Relaxed point defects in Ca2ZrO4 (Pbam)

Each is one defect in a periodic cell, named by the atoms that it adds and removes. Nearby atoms may have rearranged, and its site needn't be the most stable one. Unless it was free, the lattice is the bulk crystal's, which may come from another functional.

One interstitial Li atom (Ca64LiO128Zr32, charge +1), relaxed in r2SCAN:
225
Lattice="11.4325 -9.8525 0 11.4325 9.8525 0 0 -9.8525 13.1554" pbc="T T T"
O 9.875 -5.353 0.008
O 15.591 -5.376 0.004
O 7.256 -4.496 0.001
O 12.972 -4.507 0.002
Ca 5.329 -3.15 0.001
Ca 11.045 -3.137 0.001
Ca 2.472 -1.76 0.014
Ca 8.189 -1.768 0.001
O 15.843 -0.442 0.001
O 7.026 0.436 0.004
O 18.466 0.418 0.001
Ca 14.682 1.765 0.001
Ca 11.828 3.127 0
Ca 17.535 3.146 0.001
O 9.891 4.485 -0.001
O 15.612 4.495 0.003
O 7.277 5.369 0.001
O 1.273 0.409 0.092
Zr 11.12 -10.151 1.646
Li 12.7 -8.413 1.64
O 10.751 -8.045 1.644
O 7.812 -6.853 1.644
O 13.494 -6.866 1.644
Zr 8.553 -4.909 1.644
Zr 14.29 -4.913 1.644
O 3.639 -3.005 1.644
O 9.361 -3.004 1.645
O 15.076 -3.027 1.645
O 6.498 -1.91 1.644
O 12.233 -1.922 1.644
O 17.926 -1.939 1.644
Zr 5.712 0.007 1.644
Zr 11.434 -0.005 1.645
Zr 17.16 -0.008 1.645
O 4.925 1.932 1.644
O 10.64 1.908 1.644
O 16.369 1.909 1.644
O 7.791 3.022 1.644
O 13.511 2.998 1.644
Zr 8.587 4.924 1.644
Zr 14.299 4.915 1.644
O 9.402 6.867 1.644
O 12.188 7.851 1.645
O 12.702 -9.444 3.194
O 10.032 -10.319 3.346
Ca 8.957 -8.071 3.294
Ca 14.74 -8.049 3.347
Ca 6.102 -6.706 3.287
Ca 17.55 -6.693 3.289
Ca 11.779 -6.627 3.346
O 4.179 -5.357 3.286
O 9.875 -5.354 3.28
O 15.591 -5.376 3.285
O 7.256 -4.496 3.287
O 12.972 -4.507 3.286
O 18.71 -4.482 3.286
Ca 16.757 -3.161 3.294
Ca 5.329 -3.15 3.287
Ca 11.045 -3.137 3.287
Ca 2.472 -1.76 3.274
Ca 8.189 -1.768 3.287
Ca 13.909 -1.771 3.293
Ca 19.584 -1.84 3.307
O 4.398 -0.405 3.296
O 10.128 -0.44 3.291
O 15.843 -0.442 3.288
O 7.026 0.437 3.284
O 12.743 0.43 3.29
O 18.465 0.418 3.288
Ca 8.962 1.771 3.292
Ca 14.682 1.764 3.288
Ca 11.828 3.126 3.289
O 9.891 4.485 3.289
O 12.986 5.328 3.291
Ca 11.06 6.611 3.329
O 12.227 -11.76 4.914
Zr 11.472 -9.833 4.943
O 4.933 -7.942 4.93
O 10.648 -7.932 4.924
O 16.372 -7.925 4.948
O 7.791 -6.846 4.926
O 13.494 -6.85 4.934
Zr 2.869 -4.934 4.93
Zr 8.566 -4.92 4.936
Zr 14.291 -4.925 4.947
Zr 20.011 -4.94 4.949
O 3.648 -3.008 4.925
O 9.366 -3.01 4.93
O 15.082 -3.019 4.932
O 20.805 -3.03 4.944
O 6.509 -1.915 4.93
O 12.231 -1.921 4.935
O 17.933 -1.932 4.943
Zr 5.728 -0.001 4.939
Zr 11.438 -0.004 4.935
Zr 17.154 -0.006 4.931
O 10.641 1.909 4.937
O 7.785 3.002 4.934
O 13.509 3.001 4.935
Ca 11.056 -12.997 6.583
Ca 8.202 -11.625 6.577
Ca 13.92 -11.635 6.57
O 10.145 -10.283 6.562
O 15.844 -10.282 6.577
O 7.035 -9.43 6.575
O 12.756 -9.419 6.554
Ca 8.961 -8.083 6.572
Ca 14.686 -8.071 6.596
Ca 6.104 -6.707 6.574
Ca 11.819 -6.701 6.595
Ca 17.537 -6.702 6.588
O 4.176 -5.358 6.577
O 9.889 -5.359 6.567
O 15.598 -5.363 6.577
O 21.322 -5.366 6.583
O 1.552 -4.493 6.571
O 7.267 -4.497 6.574
O 12.981 -4.503 6.579
O 18.699 -4.509 6.582
Ca 5.338 -3.152 6.575
Ca 11.055 -3.152 6.576
Ca 16.773 -3.156 6.584
Ca 8.196 -1.778 6.578
Ca 13.915 -1.775 6.582
O 10.13 -0.437 6.588
O 15.844 -0.435 6.577
O 7.033 0.425 6.579
O 12.746 0.427 6.582
Ca 8.96 1.77 6.585
Ca 14.679 1.768 6.573
Ca 11.821 3.146 6.574
O 9.373 -12.864 8.222
O 6.514 -11.774 8.223
O 12.235 -11.768 8.216
Zr 5.722 -9.858 8.217
Zr 11.433 -9.859 8.226
Zr 17.154 -9.858 8.227
O 4.932 -7.939 8.217
O 10.648 -7.942 8.217
O 16.364 -7.939 8.228
O 2.071 -6.846 8.218
O 7.791 -6.847 8.214
O 13.503 -6.846 8.225
O 19.224 -6.846 8.229
Zr 2.861 -4.927 8.21
Zr 8.582 -4.931 8.216
Zr 14.294 -4.927 8.233
Zr 20.015 -4.93 8.227
O 3.654 -3.013 8.22
O 9.373 -3.013 8.221
O 15.087 -3.014 8.224
O 6.515 -1.921 8.221
O 12.235 -1.916 8.228
Zr 11.433 -0.006 8.219
O 10.648 1.911 8.227
Ca 11.819 -16.553 9.849
Ca 3.253 -8.072 9.848
O 9.89 -15.21 9.876
O 12.981 -14.354 9.865
Ca 11.055 -13.004 9.868
Ca 8.196 -11.63 9.865
Ca 13.916 -11.627 9.861
O 4.412 -10.282 9.867
O 10.131 -10.29 9.856
O 15.844 -10.288 9.868
O 7.034 -9.429 9.865
O 12.746 -9.426 9.861
O 18.467 -9.429 9.869
Ca 8.959 -8.083 9.859
Ca 14.679 -8.084 9.871
Ca 20.394 -8.083 9.872
Ca 6.104 -6.702 9.856
Ca 11.821 -6.706 9.87
Ca 17.537 -6.707 9.87
O 4.165 -5.363 9.867
O 9.889 -5.367 9.861
O 15.609 -5.358 9.866
O 7.266 -4.51 9.861
O 12.984 -4.494 9.872
O 18.7 -4.496 9.869
Ca 5.341 -3.156 9.86
Ca 16.77 -3.152 9.869
Ca 11.056 -3.145 9.861
Ca 8.203 -1.772 9.866
Ca 13.92 -1.782 9.874
O 10.145 -0.431 9.881
O 12.756 0.434 9.889
O 10.649 -17.784 11.52
Zr 8.566 -14.772 11.507
Zr 14.291 -14.777 11.497
O 9.367 -12.862 11.514
O 15.082 -12.871 11.513
O 6.51 -11.768 11.514
O 12.231 -11.773 11.509
O 17.934 -11.784 11.501
Zr 5.728 -9.854 11.505
Zr 11.438 -9.856 11.511
Zr 17.154 -9.858 11.513
O 4.94 -7.926 11.495
O 10.642 -7.944 11.507
O 16.365 -7.942 11.514
O 7.785 -6.851 11.509
O 13.509 -6.851 11.508
O 2.062 -6.849 11.509
O 19.224 -6.845 11.517
Zr 8.578 -4.94 11.495
Zr 14.301 -4.934 11.513
O 9.372 -3.03 11.5
O 15.08 -3.009 11.519
O 12.227 -1.907 11.53
Zr 11.473 0.02 11.503
Ca 11.778 -16.477 13.097
Ca 19.584 -11.692 13.136
O 4.399 -10.258 13.148
O 21.466 -10.319 13.1
Ca 20.39 -8.071 13.15
Ca 3.308 -8.048 13.096
Ca 11.06 -3.24 13.115
Ca 16.758 -13.013 13.15
Ca 13.909 -11.623 13.15
O 10.127 -10.293 13.153
O 12.744 -9.423 13.154
Ca 8.962 -8.082 13.152
Ca 6.117 -6.693 13.154
O 12.986 -4.525 13.153

One interstitial Ag atom (AgCa24O48Zr12, charge +1), loosely relaxed in r2SCAN:
85
Lattice="5.7163 -9.8525 0 5.7163 9.8525 0 5.7163 0 9.8665" pbc="T T T"
Ca 5.342 -3.116 0
O 7.778 -6.808 1.644
Zr 8.524 -4.88 1.647
O 3.657 -3.036 1.644
O 9.373 -2.998 1.644
O 6.541 -1.903 1.643
Ag 2.867 0.015 1.645
Zr 5.821 0.032 1.643
Zr 11.339 -0.029 1.644
O 4.95 1.928 1.643
O 10.621 1.907 1.644
O 7.785 3.004 1.643
Zr 8.629 4.889 1.641
O 6.486 7.925 1.644
Ca 6.093 -6.727 3.289
O 9.851 -5.391 3.295
O 7.25 -4.464 3.293
Ca 11.02 -3.182 3.29
Ca 5.342 -3.113 3.289
Ca 8.195 -1.765 3.303
O 4.442 -0.498 3.292
O 10.111 -0.428 3.296
O 7.046 0.433 3.297
O 12.724 0.49 3.293
Ca 8.962 1.768 3.3
Ca 6.138 3.182 3.29
O 9.9 4.473 3.294
O 7.305 5.39 3.294
Ca 3.312 2.049 3.369
Ca 8.13 7.826 3.368
Zr 8.536 -4.878 4.949
O 9.368 -2.996 4.931
O 6.521 -1.915 4.943
O 12.201 -1.921 4.941
Zr 5.703 -0.013 4.944
Zr 11.454 0.017 4.942
O 4.954 1.923 4.942
O 10.636 1.92 4.942
O 7.787 3 4.931
O 7.765 -6.804 4.964
Zr 8.617 4.884 4.954
O 9.387 6.81 4.963
Ca 8.952 -8.091 6.58
O 9.885 -5.357 6.555
O 7.271 -4.488 6.599
Ca 11.059 -3.153 6.57
Ca 8.203 -1.755 6.575
Ca 13.918 -1.756 6.579
O 4.411 -0.422 6.578
O 10.128 -0.421 6.576
O 7.03 0.425 6.577
O 12.746 0.425 6.577
Ca 8.952 1.762 6.575
Ca 6.094 3.161 6.569
Ca 11.811 3.161 6.586
O 9.888 4.494 6.598
O 7.266 5.366 6.556
Ca 11.061 6.698 6.584
O 10.637 -7.934 8.212
Zr 8.619 -4.967 8.207
O 9.388 -3.041 8.192
O 6.486 -1.922 8.212
O 12.236 -1.914 8.212
Zr 5.74 0.016 8.211
Zr 11.417 -0.011 8.21
O 10.67 1.924 8.212
O 7.765 3.05 8.191
O 13.504 3.001 8.224
Zr 8.536 4.975 8.199
O 9.368 6.857 8.223
Ca 8.131 -2.026 9.786
Ca 9.027 2.047 9.784
Ca 11.811 -6.729 9.865
O 9.904 -5.381 9.861
O 12.97 -4.465 9.862
Ca 13.913 -1.763 9.851
O 10.156 -0.496 9.862
O 15.829 -0.427 9.857
O 12.762 0.435 9.855
O 7.007 0.488 9.862
Ca 14.68 1.77 9.854
Ca 11.852 3.183 9.864
O 9.846 4.463 9.86
O 13.019 5.391 9.861
Ca 11.021 6.671 9.863

One interstitial Ag atom (AgCa24O48Zr12, charge +3), loosely relaxed in r2SCAN:
85
Lattice="5.7163 -9.8525 0 5.7163 9.8525 0 5.7163 0 9.8665" pbc="T T T"
Ca 6.105 -6.708 0.015
Ca 5.336 -3.153 0.013
O 4.213 -0.354 0.191
O 1.427 0.423 0.172
O 7.795 -6.785 1.645
Zr 8.533 -4.857 1.646
O 3.652 -3.051 1.644
O 9.362 -2.962 1.644
O 6.484 -1.847 1.643
Zr 11.25 -0.096 1.646
Ag 2.816 0.033 1.644
Zr 5.852 0.115 1.643
O 10.637 1.867 1.644
O 4.999 2.003 1.644
O 7.795 2.99 1.644
Zr 8.634 4.875 1.639
O 6.449 7.896 1.644
O 4.211 -0.354 3.095
O 12.858 0.425 3.114
Ca 6.104 -6.705 3.274
O 9.855 -5.362 3.299
O 7.257 -4.443 3.289
Ca 5.337 -3.15 3.275
Ca 11.008 -3.205 3.301
Ca 8.159 -1.78 3.299
O 10.106 -0.426 3.327
O 7.012 0.45 3.319
Ca 8.972 1.799 3.305
Ca 6.152 3.228 3.301
O 9.898 4.462 3.295
O 7.313 5.386 3.296
Ca 3.364 2.111 3.359
Ca 8.09 7.763 3.353
O 9.355 -2.979 4.938
O 6.46 -1.878 4.914
O 12.199 -1.903 4.945
O 10.686 1.905 4.914
O 7.798 3.005 4.945
O 7.77 -6.804 4.951
Zr 8.535 -4.869 4.95
Zr 11.391 -0.02 4.971
Zr 5.779 0.055 4.999
O 4.962 1.932 4.956
Zr 8.622 4.894 4.961
O 9.391 6.828 4.95
Ca 8.967 -8.046 6.577
O 9.882 -5.356 6.556
O 7.275 -4.466 6.595
Ca 11.055 -3.159 6.578
Ca 8.194 -1.786 6.58
Ca 13.911 -1.785 6.574
O 4.423 -0.406 6.599
O 10.136 -0.405 6.554
O 7.027 0.427 6.566
O 12.745 0.428 6.59
Ca 8.965 1.807 6.578
Ca 6.099 3.197 6.587
Ca 11.816 3.195 6.569
O 9.886 4.495 6.599
O 7.27 5.389 6.559
Ca 11.056 6.69 6.576
O 10.687 -7.949 8.241
Zr 8.623 -4.958 8.202
O 9.391 -3.024 8.203
O 6.482 -1.905 8.209
O 12.176 -1.877 8.241
Zr 5.674 -0.022 8.188
Zr 11.49 0.055 8.152
O 10.676 1.933 8.2
O 7.769 3.049 8.204
O 13.515 3.006 8.21
Zr 8.534 4.984 8.198
O 9.354 6.874 8.215
Ca 8.089 -2.094 9.801
O 15.821 -0.425 9.83
O 12.727 0.449 9.832
Ca 9.08 2.113 9.796
O 9.905 -5.392 9.859
O 12.976 -4.443 9.865
Ca 13.876 -1.781 9.855
Ca 14.688 1.8 9.85
Ca 11.869 3.228 9.853
O 9.852 4.491 9.855
O 13.023 5.388 9.858
Ca 11.005 6.648 9.853

One interstitial Ag atom (AgCa24O48Zr12, charge -1), loosely relaxed in r2SCAN:
85
Lattice="5.7163 -9.8525 0 5.7163 9.8525 0 5.7163 0 9.8665" pbc="T T T"
Ca 8.174 -1.734 0.001
O 10.073 -0.422 0
Ca 6.14 3.151 0.008
O 4.131 4.476 0.001
O 7.321 5.386 0.003
Ca 5.335 6.701 0.004
O 7.735 -6.729 1.644
Zr 8.516 -4.831 1.645
O 3.715 -3.09 1.643
O 9.385 -2.97 1.643
O 6.525 -1.912 1.643
Zr 5.509 -0.073 1.644
Zr 11.341 0.026 1.644
Ag 2.725 0.138 1.65
O 10.542 1.932 1.643
O 5.021 1.969 1.644
O 7.793 3.009 1.643
Zr 8.651 4.87 1.647
O 6.452 7.951 1.644
Ca 6.067 -6.78 3.305
O 9.848 -5.376 3.289
O 7.28 -4.401 3.305
Ca 5.368 -3.088 3.328
Ca 11.049 -3.149 3.283
Ca 8.174 -1.735 3.286
O 10.073 -0.422 3.287
O 6.996 0.448 3.292
Ca 8.914 1.739 3.303
Ca 3.298 2.108 3.335
Ca 6.142 3.151 3.279
O 9.903 4.452 3.31
O 7.316 5.388 3.286
Ca 8.222 7.87 3.314
O 12.524 0.731 3.358
O 4.597 -0.787 3.494
O 9.402 -2.978 4.931
O 12.235 -1.884 4.891
Zr 5.774 -0.006 4.933
Zr 11.409 0.032 4.939
O 4.937 1.917 4.922
O 7.767 2.998 4.946
Zr 8.622 4.879 4.943
O 7.751 -6.759 4.963
Zr 8.536 -4.843 4.955
O 6.616 -1.925 5.021
O 10.563 1.942 4.988
O 9.403 6.78 4.981
Ca 8.947 -8.086 6.537
O 9.888 -5.352 6.542
Ca 13.947 -1.734 6.528
O 12.763 0.445 6.518
O 7.267 5.371 6.544
O 7.265 -4.481 6.609
Ca 11.083 -3.128 6.551
Ca 8.231 -1.735 6.627
O 4.407 -0.415 6.574
O 10.123 -0.416 6.58
O 7.047 0.444 6.635
Ca 8.947 1.766 6.618
Ca 6.081 3.161 6.565
Ca 11.796 3.161 6.59
O 9.886 4.5 6.611
Ca 11.083 6.724 6.604
O 12.332 -1.923 8.134
O 10.564 -7.91 8.167
Zr 8.621 -4.972 8.206
O 9.403 -3.072 8.174
Zr 5.694 0.031 8.214
Zr 11.491 -0.004 8.22
O 10.652 1.917 8.233
O 13.484 2.999 8.209
O 7.751 3.093 8.193
Zr 8.536 5.009 8.201
O 9.402 6.875 8.224
O 6.519 -1.885 8.263
O 10.313 -0.786 9.659
Ca 11.782 -6.779 9.849
O 9.899 -5.4 9.845
Ca 11.083 -3.087 9.826
Ca 8.223 -1.976 9.84
O 6.807 0.73 9.796
Ca 9.013 2.103 9.82
O 12.996 -4.402 9.85
O 12.712 0.449 9.862
Ca 14.63 1.738 9.851

One interstitial Ag atom (AgCa24O48Zr12, atomic moments summing to 0.8 μB), loosely relaxed in r2SCAN:
85
Lattice="5.7163 -9.8525 0 5.7163 9.8525 0 5.7163 0 9.8665" pbc="T T T"
O 7.007 0.445 0.005
Ca 6.139 3.176 0.004
O 7.312 5.398 0.001
Ca 5.32 6.692 0.001
O 7.756 -6.761 1.644
Zr 8.513 -4.847 1.647
O 3.69 -3.063 1.644
O 9.382 -2.978 1.644
O 6.535 -1.906 1.643
Zr 5.639 -0.028 1.643
Zr 11.316 0.007 1.643
Ag 2.774 0.094 1.648
O 10.567 1.927 1.645
O 4.986 1.961 1.643
O 7.788 3.013 1.644
Zr 8.648 4.881 1.641
O 6.477 7.96 1.644
Ca 6.08 -6.762 3.296
O 9.847 -5.38 3.291
O 7.262 -4.421 3.299
Ca 11.036 -3.161 3.286
Ca 5.352 -3.084 3.312
Ca 8.18 -1.744 3.296
O 10.083 -0.42 3.29
O 7.007 0.444 3.282
O 12.611 0.636 3.322
Ca 8.927 1.754 3.305
Ca 3.305 2.089 3.349
Ca 6.14 3.174 3.284
O 9.901 4.461 3.304
O 7.316 5.397 3.288
Ca 8.182 7.845 3.338
O 4.518 -0.667 3.42
Zr 8.532 -4.852 4.948
O 9.386 -2.98 4.93
O 12.221 -1.895 4.908
Zr 5.743 -0.004 4.937
Zr 11.429 0.031 4.943
O 4.944 1.926 4.93
O 7.775 3.003 4.94
O 7.758 -6.775 4.962
O 6.572 -1.916 4.987
O 10.596 1.937 4.965
Zr 8.622 4.884 4.951
O 9.394 6.796 4.973
O 9.882 -5.35 6.547
O 12.757 0.441 6.54
O 7.265 5.375 6.548
Ca 8.951 -8.086 6.557
O 7.27 -4.478 6.606
Ca 11.071 -3.132 6.558
Ca 8.219 -1.736 6.602
Ca 13.934 -1.737 6.552
O 4.412 -0.416 6.578
O 10.128 -0.415 6.576
O 7.041 0.441 6.614
Ca 8.951 1.768 6.598
Ca 6.086 3.169 6.567
Ca 11.803 3.168 6.588
O 9.886 4.501 6.608
Ca 11.072 6.718 6.596
O 10.597 -7.916 8.19
Zr 8.622 -4.968 8.21
O 9.394 -3.055 8.181
O 6.505 -1.896 8.245
O 12.288 -1.915 8.168
Zr 5.715 0.03 8.212
Zr 11.458 -0.003 8.217
O 10.66 1.927 8.225
O 13.492 3.003 8.215
O 7.758 3.077 8.193
Zr 8.532 5 8.199
O 9.386 6.872 8.224
O 10.233 -0.665 9.734
Ca 11.068 -3.085 9.842
Ca 8.182 -2.004 9.817
O 6.895 0.634 9.833
Ca 14.645 1.755 9.85
Ca 9.02 2.084 9.805
Ca 11.798 -6.763 9.859
O 9.905 -5.393 9.851
O 12.982 -4.422 9.856
Ca 13.897 -1.743 9.858
O 15.8 -0.419 9.863
O 9.843 4.473 9.863

One interstitial Ag atom (AgCa24O48Zr12, charge +2, atomic moments summing to 0.9 μB), loosely relaxed in r2SCAN:
85
Lattice="5.7163 -9.8525 0 5.7163 9.8525 0 5.7163 0 9.8665" pbc="T T T"
Ca 6.098 -6.713 0.008
Ca 5.341 -3.133 0.008
O 4.352 -0.432 0.073
O 1.376 0.433 0.074
O 7.786 -6.801 1.644
Zr 8.528 -4.872 1.647
O 3.652 -3.045 1.644
O 9.368 -2.986 1.644
O 6.52 -1.877 1.644
Zr 11.301 -0.07 1.644
Ag 2.865 0.003 1.644
Zr 5.857 0.076 1.643
O 10.637 1.883 1.644
O 4.97 1.955 1.644
O 7.788 2.991 1.644
Zr 8.626 4.878 1.642
O 6.469 7.902 1.644
O 4.351 -0.432 3.215
O 12.807 0.434 3.214
Ca 6.097 -6.711 3.28
O 9.852 -5.383 3.296
O 7.254 -4.459 3.291
Ca 11.011 -3.196 3.297
Ca 5.341 -3.132 3.28
Ca 8.184 -1.775 3.303
O 10.12 -0.432 3.311
O 7.036 0.438 3.311
Ca 8.972 1.78 3.303
Ca 6.145 3.2 3.297
O 9.898 4.466 3.292
O 7.307 5.387 3.297
Ca 3.337 2.075 3.365
Ca 8.103 7.785 3.366
O 9.361 -2.995 4.935
O 6.49 -1.901 4.925
O 12.199 -1.918 4.95
O 10.667 1.907 4.925
O 7.795 3 4.935
O 7.766 -6.811 4.958
Zr 8.536 -4.88 4.951
Zr 5.717 0.008 4.955
Zr 11.441 -0.002 4.955
O 4.956 1.924 4.951
Zr 8.621 4.886 4.957
O 9.39 6.817 4.957
Ca 8.959 -8.073 6.585
O 9.883 -5.363 6.557
O 7.274 -4.484 6.597
Ca 11.058 -3.163 6.574
Ca 8.198 -1.773 6.569
Ca 13.913 -1.775 6.584
O 4.42 -0.418 6.594
O 10.136 -0.416 6.56
O 7.021 0.422 6.561
O 12.737 0.422 6.594
Ca 8.958 1.78 6.57
Ca 6.097 3.171 6.575
Ca 11.814 3.17 6.58
O 9.886 4.488 6.598
O 7.269 5.37 6.557
Ca 11.059 6.687 6.58
O 10.667 -7.947 8.229
Zr 8.621 -4.966 8.203
O 9.39 -3.034 8.197
O 6.484 -1.919 8.204
O 12.206 -1.9 8.229
Zr 5.724 -0.004 8.199
Zr 11.43 0.008 8.198
O 10.672 1.924 8.204
O 7.765 3.042 8.197
O 13.512 3.001 8.219
Zr 8.535 4.973 8.197
O 9.361 6.858 8.219
Ca 8.103 -2.068 9.789
O 15.836 -0.431 9.843
O 12.753 0.438 9.842
Ca 9.052 2.074 9.789
O 9.901 -5.388 9.863
O 12.973 -4.46 9.863
Ca 13.9 -1.775 9.851
Ca 14.689 1.781 9.852
Ca 11.86 3.201 9.857
O 9.848 4.471 9.858
O 13.02 5.388 9.858
Ca 11.011 6.657 9.857

One interstitial S atom (Ca24O48SZr12, charge -2), loosely relaxed in r2SCAN:
85
Lattice="5.7163 -9.8525 0 5.7163 9.8525 0 5.7163 0 9.8665" pbc="T T T"
Ca 8.22 -1.715 0.007
O 10.15 -0.434 0.008
O 7.025 0.438 0.015
Ca 8.961 1.719 0.009
Ca 6.122 3.123 0.013
O 4.143 4.479 0.006
O 7.321 5.386 0.006
Ca 5.337 6.738 0.012
O 7.719 -6.736 1.646
Zr 8.54 -4.861 1.647
O 3.745 -3.114 1.645
O 9.37 -2.989 1.644
O 6.563 -1.92 1.645
Zr 5.505 -0.112 1.645
S 2.871 -0.001 1.638
Zr 11.676 0.116 1.645
O 5.035 1.932 1.644
O 10.615 1.923 1.645
O 7.806 2.994 1.644
Zr 8.642 4.864 1.644
O 6.422 7.924 1.644
Ca 6.067 -6.746 3.332
O 9.864 -5.372 3.282
O 7.281 -4.437 3.31
Ca 5.395 -3.099 3.331
Ca 11.053 -3.115 3.276
Ca 8.218 -1.716 3.281
O 10.15 -0.435 3.282
O 7.029 0.436 3.274
Ca 8.961 1.719 3.28
Ca 3.216 1.96 3.293
Ca 6.123 3.122 3.275
O 9.893 4.438 3.312
O 7.321 5.383 3.283
Ca 8.245 7.884 3.295
O 4.674 -0.828 3.484
O 12.502 0.837 3.484
Zr 8.561 -4.867 4.941
O 9.413 -2.984 4.938
O 12.253 -1.884 4.893
Zr 5.81 -0.015 4.932
Zr 11.369 0.017 4.934
O 4.927 1.889 4.891
O 7.765 2.986 4.936
Zr 8.617 4.869 4.947
O 7.763 -6.763 4.973
O 6.645 -1.942 5.023
O 10.534 1.945 5.023
O 9.418 6.764 4.975
Ca 8.943 -8.099 6.516
O 9.9 -5.362 6.543
Ca 13.954 -1.749 6.516
O 4.411 -0.431 6.54
O 12.771 0.436 6.541
O 7.275 5.359 6.545
O 7.279 -4.495 6.609
Ca 11.096 -3.139 6.553
Ca 8.238 -1.749 6.638
O 10.125 -0.431 6.615
O 7.052 0.437 6.613
Ca 8.942 1.753 6.639
Ca 6.085 3.14 6.554
Ca 11.802 3.14 6.601
O 9.902 4.49 6.611
Ca 11.097 6.712 6.601
O 10.533 -7.908 8.132
O 12.363 -1.941 8.132
Zr 8.619 -4.984 8.211
O 9.419 -3.089 8.179
Zr 5.653 0.017 8.221
Zr 11.526 -0.014 8.218
O 13.482 2.986 8.219
O 7.762 3.09 8.181
Zr 8.561 4.987 8.208
O 9.413 6.869 8.217
O 6.538 -1.884 8.262
O 10.642 1.888 8.264
O 10.397 -0.833 9.67
O 6.781 0.841 9.672
Ca 11.783 -6.746 9.824
O 9.895 -5.415 9.844
O 13.001 -4.437 9.845
Ca 11.113 -3.101 9.825
Ca 8.246 -1.973 9.859
Ca 8.931 1.966 9.861

One interstitial S atom (Ca24O48SZr12), loosely relaxed in r2SCAN:
85
Lattice="5.7163 -9.8525 0 5.7163 9.8525 0 5.7163 0 9.8665" pbc="T T T"
Ca 2.421 -1.736 0.045
O 4.358 -0.419 0.035
Ca 3.191 1.761 0.065
Zr 11.097 -0.199 1.47
O 7.742 -6.665 1.562
Zr 8.525 -4.8 1.594
O 3.633 -3.027 1.616
O 9.373 -2.897 1.599
O 6.516 -1.918 1.597
O 10.548 1.82 1.571
O 4.971 1.945 1.64
O 7.791 3.006 1.611
Zr 8.595 4.907 1.612
O 6.386 7.844 1.579
Zr 5.7 -0.012 1.654
S 7.508 -9.31 2.649
Ca 6.094 -6.679 3.217
O 9.864 -5.317 3.265
O 7.263 -4.386 3.261
Ca 11.033 -3.185 3.277
Ca 5.331 -3.073 3.267
Ca 8.181 -1.748 3.275
O 4.573 -0.64 3.284
O 10.157 -0.434 3.303
O 7.067 0.442 3.262
Ca 8.989 1.767 3.272
Ca 3.468 2.27 3.326
Ca 6.208 3.187 3.265
O 9.896 4.477 3.259
O 7.291 5.357 3.273
Ca 8.194 7.927 3.305
O 13.519 0.293 4.304
O 7.743 -6.722 4.906
Zr 8.509 -4.808 4.941
O 9.358 -2.947 4.922
O 12.158 -1.973 4.92
Zr 5.731 -0.018 4.876
O 5.008 1.938 4.924
O 10.708 1.89 4.882
O 7.816 2.997 4.915
Zr 8.607 4.905 4.924
O 9.374 6.818 4.94
O 6.552 -1.917 4.95
Zr 11.444 -0.032 5.023
Ca 8.9 -8.14 6.448
O 9.865 -5.305 6.536
Ca 13.895 -1.736 6.534
O 4.418 -0.441 6.509
O 7.261 5.331 6.539
O 7.242 -4.452 6.584
Ca 11.039 -3.176 6.571
Ca 8.193 -1.748 6.599
O 10.116 -0.405 6.562
O 7.052 0.431 6.568
Ca 8.957 1.795 6.575
Ca 6.077 3.181 6.557
Ca 11.806 3.151 6.566
O 9.88 4.459 6.561
Ca 11.043 6.73 6.559
O 12.686 0.442 6.711
O 10.593 -7.93 8.14
Zr 5.71 0.025 8.121
O 9.343 6.831 8.149
Zr 8.574 -4.923 8.2
O 9.332 -2.994 8.227
O 6.488 -1.897 8.217
O 12.162 -1.92 8.183
O 10.585 1.925 8.244
O 7.755 3.003 8.223
O 13.477 3.023 8.169
Zr 8.554 4.92 8.194
Zr 11.387 0.007 8.273
O 15.685 -0.445 9.677
Ca 11.77 -6.778 9.836
O 9.893 -5.364 9.832
O 12.992 -4.383 9.802
Ca 11.009 -3.143 9.844
Ca 13.832 -1.828 9.783
Ca 14.602 1.772 9.773
Ca 11.787 3.165 9.845
O 12.983 5.327 9.848
Ca 11.041 6.625 9.783
O 6.876 0.447 9.862
O 12.707 0.425 9.855
O 9.869 4.536 9.853
